Relaxed structures from a DFT study of one Mn atom on free-standing pristine graphene

They can include metastable forms and reference structures, such as a clean host or a free molecule. Learned potentials proposed many of the starting structures, and made any amorphous part.

A slab (C72Mn, net moment 3 μB), relaxed in r2SCAN+rVV10:
73
Lattice="14.7285 0 0 -7.3642 12.7552 0 0 0 14" pbc="T T F"
C 1.235 0.734 5.978
C 3.686 0.729 5.989
C 6.138 0.728 5.99
C 8.589 0.727 5.99
C 11.04 0.729 5.988
C 13.491 0.733 5.98
C -0.001 1.447 5.978
C 2.463 1.442 5.988
C 4.91 1.438 5.99
C 7.363 1.437 5.99
C 9.815 1.438 5.989
C 12.263 1.442 5.989
C -0.001 2.865 5.988
C 2.457 2.858 5.988
C 4.91 2.855 5.99
C 7.363 2.854 5.99
C 9.817 2.854 5.99
C 12.269 2.858 5.988
C -1.23 3.568 5.988
C 1.228 3.568 5.987
C 3.683 3.564 5.989
C 6.136 3.563 5.99
C 8.589 3.563 5.99
C 11.043 3.564 5.989
C -1.229 4.982 5.989
C 1.227 4.983 5.989
C 3.681 4.982 5.989
C 6.136 4.98 5.989
C 8.59 4.979 5.989
C 11.045 4.981 5.989
C -2.457 5.69 5.989
C -0.001 5.69 5.989
C 2.455 5.69 5.989
C 4.908 5.688 5.989
C 7.363 5.688 5.989
C 9.817 5.688 5.989
C -2.456 7.106 5.989
C -0.001 7.106 5.99
C 2.454 7.106 5.989
C 4.907 7.104 5.988
C 7.363 7.104 5.988
C 9.819 7.104 5.989
C -3.683 7.813 5.989
C -1.229 7.815 5.99
C 1.226 7.814 5.989
C 3.68 7.813 5.988
C 6.135 7.812 5.988
C 8.591 7.812 5.988
C -3.681 9.23 5.989
C -1.228 9.231 5.99
C 1.226 9.231 5.989
C 3.679 9.23 5.988
C 6.134 9.226 5.986
C 8.592 9.226 5.987
C -4.908 9.937 5.988
C -2.455 9.94 5.99
C -0.001 9.94 5.99
C 2.452 9.939 5.989
C 4.905 9.936 5.986
C 7.363 9.93 5.986
C 7.363 11.347 5.977
C -4.901 11.352 5.989
C -2.453 11.356 5.99
C -0.001 11.357 5.99
C 2.451 11.356 5.989
C 4.899 11.352 5.986
C -6.13 12.061 5.98
C -3.679 12.065 5.989
C -1.227 12.067 5.99
C 1.224 12.067 5.99
C 3.676 12.065 5.987
C 6.127 12.061 5.977
Mn -0.002 0.022 8.023

A slab (C72Mn, net moment 3 μB), relaxed in r2SCAN+rVV10:
73
Lattice="14.7285 0 0 -7.3642 12.7552 0 0 0 14" pbc="T T F"
C 1.217 0.684 5.973
C 3.682 0.689 5.985
C 6.13 0.693 5.989
C 8.582 0.694 5.991
C 11.035 0.693 5.989
C 13.482 0.688 5.984
C -0.018 1.397 5.976
C 2.453 1.398 5.978
C 4.905 1.402 5.987
C 7.356 1.403 5.991
C 9.807 1.403 5.991
C 12.259 1.402 5.988
C -0.018 2.825 5.984
C 2.454 2.826 5.98
C 4.905 2.821 5.99
C 7.356 2.82 5.992
C 9.808 2.82 5.993
C 12.259 2.821 5.993
C -1.246 3.534 5.995
C 1.218 3.539 5.983
C 3.682 3.534 5.991
C 6.129 3.53 5.992
C 8.582 3.529 5.993
C 11.034 3.53 5.994
C -1.24 4.95 5.997
C 6.129 4.947 5.993
C 8.582 4.946 5.993
C 11.036 4.947 5.996
C 1.218 4.957 5.996
C 3.676 4.95 5.993
C -2.467 5.656 5.997
C -0.011 5.66 5.997
C 2.447 5.66 5.995
C 4.902 5.657 5.993
C 7.355 5.655 5.992
C 9.808 5.655 5.994
C -2.465 7.073 5.995
C -0.01 7.074 5.998
C 2.446 7.075 5.996
C 4.9 7.074 5.992
C 7.355 7.072 5.99
C 9.809 7.072 5.991
C -3.692 7.78 5.991
C -1.238 7.782 5.995
C 1.218 7.782 5.996
C 3.674 7.782 5.993
C 6.127 7.781 5.989
C 8.582 7.78 5.988
C -3.69 9.196 5.987
C -1.237 9.198 5.992
C 1.218 9.198 5.994
C 3.673 9.198 5.991
C 6.126 9.196 5.986
C 8.582 9.196 5.984
C -4.919 9.904 5.983
C -2.464 9.905 5.988
C -0.01 9.907 5.993
C 2.445 9.907 5.992
C 4.899 9.905 5.987
C 7.354 9.904 5.982
C -4.917 11.318 5.98
C -2.462 11.322 5.986
C -0.009 11.323 5.991
C 2.445 11.323 5.99
C 4.898 11.322 5.985
C 7.353 11.318 5.979
C -6.147 12.021 5.979
C -3.689 12.028 5.983
C -1.236 12.032 5.988
C 1.218 12.032 5.991
C 3.671 12.031 5.988
C 6.124 12.028 5.981
Mn 1.217 2.106 8.027

A slab (C72), relaxed in r2SCAN+rVV10:
72
Lattice="14.7285 0 0 -7.3642 12.7552 0 0 0 14" pbc="T T F"
C 1.226 0.709 7.011
C 3.681 0.709 7.002
C 6.136 0.709 6.996
C 8.591 0.709 6.998
C 11.045 0.709 7.007
C 13.5 0.709 7.014
C -0.001 1.417 7.014
C 2.453 1.417 7.007
C 4.908 1.417 7
C 7.363 1.417 6.999
C 9.818 1.417 7.005
C 12.273 1.417 7.012
C -0.001 2.834 7.011
C 2.454 2.834 7.006
C 4.908 2.834 7.003
C 7.363 2.835 7.006
C 9.818 2.834 7.011
C 12.273 2.834 7.013
C -1.229 3.543 7.011
C 1.226 3.543 7.007
C 3.681 3.543 7.004
C 6.136 3.543 7.006
C 8.59 3.543 7.011
C 11.045 3.543 7.013
C -1.228 4.96 7.007
C 1.226 4.96 7.002
C 3.681 4.96 7.003
C 6.136 4.96 7.009
C 8.591 4.96 7.014
C 11.045 4.96 7.013
C -2.456 5.669 7.008
C -0.001 5.669 7
C 2.454 5.669 6.999
C 4.908 5.669 7.005
C 7.363 5.669 7.012
C 9.818 5.669 7.014
C -2.456 7.086 7.002
C -0.001 7.086 6.993
C 2.454 7.086 6.994
C 4.909 7.086 7.004
C 7.363 7.086 7.013
C 9.818 7.086 7.012
C -3.683 7.795 7.005
C -1.229 7.795 6.994
C 1.226 7.795 6.99
C 3.681 7.795 6.997
C 6.136 7.795 7.009
C 8.59 7.795 7.013
C -3.683 9.212 7.002
C -1.228 9.212 6.99
C 1.226 9.212 6.987
C 3.681 9.212 6.997
C 6.136 9.212 7.009
C 8.591 9.212 7.012
C -4.911 9.921 7.007
C -2.456 9.921 6.994
C -0.001 9.921 6.986
C 2.454 9.921 6.991
C 4.908 9.921 7.004
C 7.363 9.921 7.012
C -4.911 11.338 7.007
C -2.456 11.338 6.994
C -0.001 11.338 6.988
C 2.454 11.338 6.993
C 4.909 11.338 7.006
C 7.363 11.338 7.013
C -6.138 12.047 7.012
C -3.683 12.047 7.001
C -1.229 12.047 6.991
C 1.226 12.047 6.992
C 3.681 12.047 7.002
C 6.136 12.047 7.012
